Relaxed structures: C2/c LaNbO4(110) on F-43m BAs(110)

2 cells of LaNbO4(110) on 4 of BAs(110), with [1-10] along [1-10]; the film is strained by +0.3% and −2.5% in the plane and +1.4% along its normal. The learned potential PET-MAD placed the film on the substrate, for up to three pairs of terminations. DFT then relaxed up to 6 Å on each side of the interface, with the rest of the substrate held and the rest of the film rigid, and the same atoms of each slab alone.

The interface (56 As, 56 B, 16 La, 16 Nb and 64 O atoms), relaxed in r2SCAN+rVV10:
208
Lattice="-6.7606 0 0 -3.3803 -9.5609 0 0 0 57.6" pbc="T T F"
As -6.764 -8.444 6.877
As -3.384 -8.444 6.877
As -6.764 -3.664 6.877
As -3.384 -3.664 6.877
B -8.454 -7.442 7.404
B -5.073 -7.442 7.404
B -5.073 -2.662 7.404
B -1.693 -2.662 7.404
As -8.451 -5.95 8.719
As -5.071 -5.95 8.719
B -6.762 -4.785 8.703
B -3.381 -4.785 8.703
As -5.071 -1.169 8.719
As -1.69 -1.169 8.719
B -3.381 -0.005 8.703
B -0.001 -0.005 8.703
As -6.758 -8.373 10.405
As -3.378 -8.373 10.405
B -8.448 -7.178 10.421
B -5.068 -7.178 10.421
As -6.758 -3.592 10.405
As -3.378 -3.592 10.405
B -5.068 -2.397 10.421
B -1.688 -2.397 10.421
As -8.451 -5.976 12.097
As -5.07 -5.976 12.097
B -6.761 -4.78 12.097
B -3.38 -4.78 12.097
As -5.07 -1.195 12.097
As -1.69 -1.195 12.097
B -3.38 0 12.097
B 0 0 12.097
As -6.761 -8.366 13.787
As -3.38 -8.366 13.787
B -8.451 -7.171 13.787
B -5.07 -7.171 13.787
As -6.761 -3.585 13.787
As -3.38 -3.585 13.787
B -5.07 -2.39 13.787
B -1.69 -2.39 13.787
As -8.451 -5.976 15.477
As -5.07 -5.976 15.477
B -6.761 -4.78 15.477
B -3.38 -4.78 15.477
As -5.07 -1.195 15.477
As -1.69 -1.195 15.477
B -3.38 0 15.477
B 0 0 15.477
As -6.761 -8.366 17.167
As -3.38 -8.366 17.167
B -8.451 -7.171 17.167
B -5.07 -7.171 17.167
As -6.761 -3.585 17.167
As -3.38 -3.585 17.167
B -5.07 -2.39 17.167
B -1.69 -2.39 17.167
As -8.451 -5.976 18.857
As -5.07 -5.976 18.857
B -6.761 -4.78 18.857
B -3.38 -4.78 18.857
As -5.07 -1.195 18.857
As -1.69 -1.195 18.857
B -3.38 0 18.857
B 0 0 18.857
As -6.761 -8.366 20.548
As -3.38 -8.366 20.548
B -8.451 -7.171 20.548
B -5.07 -7.171 20.548
As -6.761 -3.585 20.548
As -3.38 -3.585 20.548
B -5.07 -2.39 20.548
B -1.69 -2.39 20.548
As -8.451 -5.976 22.238
As -5.07 -5.976 22.238
B -6.761 -4.78 22.238
B -3.38 -4.78 22.238
As -5.07 -1.195 22.238
As -1.69 -1.195 22.238
B -3.38 0 22.238
B 0 0 22.238
As -6.761 -8.366 23.928
As -3.38 -8.366 23.928
B -8.451 -7.171 23.928
B -5.07 -7.171 23.928
As -6.761 -3.585 23.928
As -3.38 -3.585 23.928
B -5.07 -2.39 23.928
B -1.69 -2.39 23.928
As -8.451 -5.981 25.622
As -5.067 -5.981 25.623
B -6.76 -4.79 25.611
B -3.377 -4.791 25.599
As -5.073 -1.204 25.626
As -1.689 -1.195 25.621
B -6.76 -0.008 25.613
B -3.384 -0.007 25.608
As -3.37 -8.352 27.325
As -6.77 -8.331 27.307
B -8.464 -7.158 27.314
B -5.067 -7.18 27.309
As -6.762 -3.569 27.321
As -3.375 -3.56 27.296
B -5.062 -2.393 27.318
B -1.685 -2.391 27.302
B -3.373 -5.055 28.613
B -3.379 -0.266 28.622
B -6.808 -5.046 28.685
B -6.706 -0.258 28.71
As -5.086 -6.03 29.105
As -1.67 -1.252 29.104
As -8.481 -6.082 29.187
As -5.029 -1.305 29.163
O -9.689 -9.424 31.527
O -7.907 -4.593 31.597
La -4.182 -7.303 31.972
La -2.564 -2.534 31.993
O -6.584 -7.401 32.346
O -4.94 -2.635 32.421
O -5.199 -5.246 32.622
O -3.556 -0.453 32.567
Nb -7.4 -5.781 32.914
Nb -5.77 -0.998 32.896
O -2.372 -6.527 33.233
O -0.727 -1.752 33.234
O -4.623 -8.408 33.907
O -2.937 -3.629 33.941
Nb -6.433 -8.941 34.078
Nb -4.745 -4.163 34.137
O -6.975 -4.804 34.516
O -5.324 -0.02 34.478
O -7.18 -7.508 35.075
O -5.501 -2.729 35.131
O -2.725 -0.74 35.311
O -4.393 -5.527 35.36
La -2.877 -7.476 35.477
La -1.188 -2.698 35.484
La -6.272 -6.026 36.796
La -4.58 -1.238 36.794
O -4.794 -8.038 36.873
O -3.104 -3.257 36.873
O -8.765 -6.093 37.32
O -7.075 -1.312 37.32
O -8.989 -8.711 37.649
O -7.299 -3.93 37.649
Nb -4.505 -9.35 38.145
Nb -2.815 -4.57 38.145
O -4.538 -5.204 38.388
O -2.848 -0.424 38.388
O -6.744 -7.068 38.944
O -5.054 -2.287 38.944
Nb -8.468 -7.692 39.188
Nb -6.778 -2.912 39.188
O -3.992 -8.336 39.689
O -2.302 -3.556 39.689
O -2.52 -6.176 40.021
O -0.83 -1.395 40.021
O -8.182 -9.012 40.454
La -5.021 -6.251 40.531
O -6.492 -4.232 40.454
La -3.331 -1.47 40.531
O -6.927 -6.828 41.93
La -8.396 -4.803 41.86
O -5.237 -2.048 41.93
La -6.706 -0.023 41.86
O -4.137 -4.883 42.376
O -2.446 -0.102 42.376
O -4.361 -7.501 42.706
O -2.671 -2.721 42.706
Nb -6.637 -8.141 43.202
Nb -4.947 -3.36 43.202
O -8.361 -8.775 43.445
O -6.671 -3.994 43.445
O -2.116 -5.858 44
O -0.426 -1.077 44
Nb -3.84 -6.482 44.245
Nb -2.15 -1.702 44.245
O -6.124 -7.127 44.746
O -4.434 -2.346 44.746
O -4.652 -4.966 45.078
O -2.962 -0.185 45.078
O -3.554 -7.803 45.511
O -1.864 -3.022 45.511
La -7.154 -5.041 45.588
La -5.463 -0.26 45.588
La -5.475 -8.355 46.902
La -3.785 -3.575 46.902
O -2.271 -5.575 47.011
O -0.581 -0.794 47.011
O -7.926 -8.362 47.319
O -6.236 -3.582 47.319
O -6.454 -6.256 47.876
O -4.764 -1.476 47.876
Nb -8.682 -6.893 48.272
Nb -6.992 -2.112 48.272
O -3.718 -7.491 48.475
O -2.028 -2.711 48.475
O -5.933 -9.274 49.127
O -4.242 -4.494 49.127
Nb -5.973 -5.247 49.45
Nb -4.283 -0.467 49.45
O -8.242 -5.793 49.762
O -6.552 -1.013 49.762
O -8.514 -8.444 50.062
O -6.824 -3.663 50.062
La -4.132 -8.523 50.398
La -2.442 -3.743 50.398
O -5.424 -6.429 50.729
O -3.734 -1.649 50.729

The strained slab of C2/c LaNbO4(110) alone (16 La, 16 Nb and 64 O atoms), relaxed in r2SCAN+rVV10:
96
Lattice="-6.7606 0 0 -3.3803 -9.5609 0 0 0 33.6" pbc="T T F"
O -9.659 -9.384 7.246
O -7.969 -4.604 7.246
La -4.206 -7.295 7.599
La -2.515 -2.515 7.599
O -6.587 -7.382 7.945
O -4.896 -2.601 7.946
O -5.207 -5.224 8.223
O -3.517 -0.444 8.223
Nb -7.419 -5.768 8.543
Nb -5.728 -0.988 8.543
O -2.4 -6.518 8.849
O -0.71 -1.737 8.849
O -4.623 -8.344 9.527
O -2.933 -3.563 9.527
Nb -6.438 -8.902 9.714
Nb -4.747 -4.122 9.714
O -8.654 -9.527 10.121
O -6.964 -4.746 10.121
O -7.175 -7.421 10.658
O -5.485 -2.64 10.658
O -4.383 -5.454 10.963
O -2.693 -0.674 10.963
La -2.872 -7.436 11.089
La -1.181 -2.655 11.089
La -6.266 -5.979 12.401
La -4.576 -1.199 12.401
O -4.789 -7.994 12.478
O -3.099 -3.214 12.478
O -8.76 -6.049 12.925
O -7.07 -1.269 12.925
O -8.984 -8.667 13.255
O -7.294 -3.887 13.255
Nb -4.5 -9.307 13.75
Nb -2.81 -4.526 13.75
O -4.534 -5.161 13.994
O -2.843 -0.38 13.994
O -6.739 -7.024 14.549
O -5.049 -2.244 14.549
Nb -8.463 -7.649 14.794
Nb -6.773 -2.868 14.794
O -3.987 -8.293 15.294
O -2.297 -3.512 15.294
O -2.515 -6.132 15.626
O -0.825 -1.351 15.626
O -8.177 -8.969 16.059
La -5.016 -6.207 16.137
O -6.487 -4.188 16.059
La -3.326 -1.427 16.137
La -10.081 -9.54 17.465
O -6.922 -6.785 17.535
La -8.391 -4.76 17.465
O -5.232 -2.004 17.535
O -4.132 -4.839 17.982
O -2.442 -0.059 17.982
O -4.356 -7.457 18.311
O -2.666 -2.677 18.311
Nb -6.632 -8.097 18.807
Nb -4.942 -3.317 18.807
O -8.356 -8.731 19.05
O -6.666 -3.951 19.05
O -2.111 -5.814 19.606
O -0.421 -1.034 19.606
Nb -3.835 -6.439 19.851
Nb -2.145 -1.658 19.851
O -6.12 -7.083 20.351
O -4.429 -2.303 20.351
O -4.647 -4.922 20.683
O -2.957 -0.142 20.683
O -3.549 -7.759 21.116
O -1.859 -2.978 21.116
La -7.149 -4.997 21.193
La -5.458 -0.217 21.193
La -5.47 -8.312 22.507
La -3.78 -3.531 22.507
O -2.266 -5.531 22.616
O -0.576 -0.751 22.616
O -7.921 -8.318 22.924
O -6.231 -3.538 22.924
O -6.449 -6.213 23.482
O -4.759 -1.433 23.482
Nb -8.677 -6.849 23.877
Nb -6.987 -2.069 23.877
O -3.713 -7.448 24.081
O -2.023 -2.667 24.081
O -5.927 -9.231 24.732
O -4.237 -4.45 24.732
Nb -5.968 -5.204 25.056
Nb -4.278 -0.423 25.056
O -8.237 -5.749 25.367
O -6.547 -0.969 25.367
O -8.509 -8.4 25.667
O -6.819 -3.62 25.667
La -4.127 -8.479 26.003
La -2.437 -3.699 26.003
O -5.419 -6.386 26.335
O -3.729 -1.605 26.335
